Relaxed surfaces of CdBe3Se4 (I-42m)

Miller indices refer to the conventional cell with roughly a = 5.4 Å, c = 10.7 Å. A slab's termination, or an adsorbate's site, needn't be the most stable one. Unless it was free, the lattice is the bulk crystal's, which may come from another functional.

A (102) slab (18 Be, 6 Cd and 24 Se atoms), relaxed in r2SCAN+rVV10:
48
Lattice="5.4154 0 0 0 15.1804 0 0 0 24.256" pbc="T T F"
Se 1.799 7.529 7.013
Se 1.11 3.999 7.255
Se 1.261 14.757 7.331
Se 1.337 11.184 7.46
Cd 2.393 1.833 7.686
Be 2.432 5.62 7.826
Be 2.465 9.399 7.862
Be 2.402 13.022 7.93
Cd 0.129 7.481 9.016
Se 4.241 13.129 9.102
Be 0.087 3.662 9.218
Be 0.078 15.008 9.199
Se 4.017 5.393 9.321
Be 0.031 11.227 9.273
Se 4.3 1.73 9.415
Se 3.979 9.525 9.373
Se 1.595 3.641 10.954
Se 1.25 0.024 11.15
Be 2.794 1.709 11.174
Be 2.766 5.55 11.188
Se 1.25 11.011 11.206
Cd 2.764 13.109 11.246
Se 1.51 7.396 11.281
Be 2.742 9.292 11.268
Cd 0.056 3.592 13.01
Be 0.034 7.409 12.988
Se 4.217 9.305 12.976
Se 3.958 1.496 13.106
Se 3.958 5.689 13.05
Be 0.059 11.15 13.068
Be 0.086 14.991 13.082
Se 4.302 13.06 13.302
Se 1.592 14.971 14.841
Se 1.271 7.176 14.883
Se 1.309 11.308 14.935
Be 2.739 5.474 14.983
Be 2.794 13.038 15.038
Be 2.786 1.693 15.057
Se 1.533 3.572 15.154
Cd 2.837 9.219 15.24
Be 5.109 3.678 16.326
Be 5.172 7.301 16.394
Be 5.139 11.08 16.43
Cd 5.101 14.867 16.57
Se 4.045 5.517 16.796
Se 3.968 1.944 16.925
Se 3.818 12.702 17.001
Se 4.507 9.171 17.243

A (110) slab (9 Be, 3 Cd and 12 Se atoms), relaxed in r2SCAN+rVV10 with the first 8 atoms held:
24
Lattice="6.5535 0 0 -2.0786 6.2151 0 0 0 24.1691" pbc="T T F"
Cd 0 0 11.019
Se 0.066 2.578 11.019
Be 2.237 3.108 11.019
Se 2.051 5.335 11.019
Se 3.416 2.259 12.718
Be 3.277 0 12.934
Be -1.039 3.108 12.934
Se -0.9 5.366 13.15
Se -0.293 2.286 7.14
Se 2.214 5.768 7.14
Cd 2.004 3.276 7.501
Be 6.238 0.227 7.667
Se -0.911 5.375 8.826
Be -1.033 3.098 9.074
Be 1.21 6.212 9.074
Se 3.435 2.246 9.339
Se -0.13 2.224 14.799
Se 2.325 5.633 14.799
Be -2.047 6.193 14.926
Cd 2.33 3.041 14.985
Be 3.055 0.21 16.324
Be 5.245 3.251 16.324
Se -0.973 5.419 16.745
Se 3.513 2.189 17.155
